Relaxed structures from a DFT study of the aqueous oxidation of the Ge-Si bond of Ge(SiH3)(OH)2-SiH3 (a cluster model of SiGe) by H2O2 with NH3; 3 further explicit waters, its parts already together, multistep oxidation

They can include metastable forms and fragments. Learned potentials proposed many of the starting structures.

The reactants' complex (1 Ge, 19 H, 1 N, 7 O and 2 Si atoms, singlet), relaxed in B3LYP-D4 in a continuum of water:
30
pbc="F F F"
O 0.14 1.685 -0.255
Ge 0.616 1.067 1.404
O -0.602 -0.253 1.74
Si 2.834 0.159 1.174
Si 0.063 2.762 3.014
O -2.502 0.995 -0.592
O -2.964 0.464 0.671
N -2.294 -1.198 -2.056
O 1.363 0.619 -2.401
O -0.002 -2.566 0.477
O 0.814 -2.015 -2.062
H -0.828 1.528 -0.401
H -0.38 -1.105 1.276
H 3.722 1.209 0.617
H 3.321 -0.25 2.514
H 2.8 -1.012 0.266
H 0.364 2.274 4.383
H 0.858 3.984 2.734
H -1.385 3.067 2.893
H -2.427 0.144 -1.184
H -2.115 0.18 1.116
H -2.653 -1.082 -3.006
H -1.324 -1.517 -2.139
H -2.821 -1.967 -1.635
H 0.937 1.048 -1.611
H 2.299 0.861 -2.35
H -0.804 -3.1 0.375
H 0.299 -2.373 -0.448
H 1.585 -2.542 -2.322
H 1.084 -1.068 -2.192

The products' complex (1 Ge, 19 H, 1 N, 7 O and 2 Si atoms, singlet), relaxed in B3LYP-D4 in a continuum of water:
30
pbc="F F F"
O 0.997 -2.158 -0.843
Ge 0.786 -0.81 -2.051
O 0.959 0.646 -1.043
Si -1.224 -1.033 -3.343
Si -2.578 1.419 -0.14
O 2.322 -0.695 -2.987
O -1.12 1.051 0.45
N -0.313 -1.269 1.562
O 1.535 0.23 3.189
O -0.071 2.301 2.514
O 3.053 0.403 0.806
H 0.749 -3.027 -1.2
H 2.384 -1.359 -3.692
H -1.411 0.206 -4.131
H -1.061 -2.207 -4.231
H -2.341 -1.241 -2.395
H -3.14 2.665 0.466
H -3.583 0.338 0.102
H -2.547 1.641 -1.619
H 0.425 3.062 2.176
H -0.749 -0.388 1.153
H -1.026 -1.879 1.97
H 0.181 -1.761 0.793
H 0.366 -0.977 2.289
H 1.858 0.264 4.101
H 0.986 1.049 3.056
H -0.488 1.874 1.702
H 0.131 0.839 -0.483
H 2.601 0.322 1.672
H 2.32 0.494 0.156

An intermediate (1 Ge, 19 H, 1 N, 7 O and 2 Si atoms, singlet), relaxed in B3LYP-D4 in a continuum of water:
30
pbc="F F F"
O -0.051 -1.208 -1.304
Ge 1.348 -1.905 -0.098
O 1.348 -0.358 1.049
Si -0.268 -3.074 1.421
Si 3.492 1.512 -1.819
O 1.66 2.792 -0.594
O 2.638 1.736 -0.374
N -0.734 0.733 2.309
O -0.468 1.452 -1.257
O -2.667 -1.461 -0.857
O -2.741 0.968 0.331
H 0.217 -1.397 -2.216
H 1.863 0.357 0.627
H -0.943 -4.235 0.759
H -1.376 -2.24 1.99
H 0.421 -3.665 2.614
H 4.463 0.456 -1.459
H 2.567 1.072 -2.887
H 4.163 2.774 -2.201
H 0.813 2.267 -0.796
H -0.474 1.66 2.66
H -1.54 0.828 1.654
H -3.627 1.347 0.421
H -1.007 0.146 3.102
H -0.267 0.476 -1.279
H -1.272 1.512 -0.7
H -1.691 -1.419 -1.075
H -3.116 -1.498 -1.715
H -2.854 0.08 -0.103
H 0.102 0.292 1.797

An intermediate (1 Ge, 19 H, 1 N, 7 O and 2 Si atoms, singlet), relaxed in B3LYP-D4 in a continuum of water:
30
pbc="F F F"
O 1.604 -0.192 1.854
Ge 0.348 -1.579 1.472
O -1.257 -0.656 1.964
Si 0.64 -2.916 3.522
Si 0.102 -1.491 -1.292
O -0.171 -1.279 -3.031
O -0.195 0.142 -3.352
N 1.748 1.894 -2.17
O -1.815 1.484 0.438
O 0.931 2.043 0.454
O -2.397 1.234 -2.257
H 1.662 0.029 2.796
H -1.305 -0.431 2.906
H 1.962 -3.608 3.537
H -0.399 -3.983 3.633
H 0.563 -2.108 4.778
H -1.109 -0.801 -0.809
H 1.401 -0.795 -1.158
H 0.103 -2.968 -1.374
H -1.669 0.682 1.019
H -1.067 0.472 -2.983
H 1.464 1.965 -1.151
H 1.718 2.819 -2.611
H 1.093 1.247 -2.66
H -2.388 2.078 0.947
H 1.221 1.246 0.972
H -0.049 1.961 0.429
H 2.702 1.524 -2.238
H -3.202 0.703 -2.354
H -2.238 1.283 -1.282
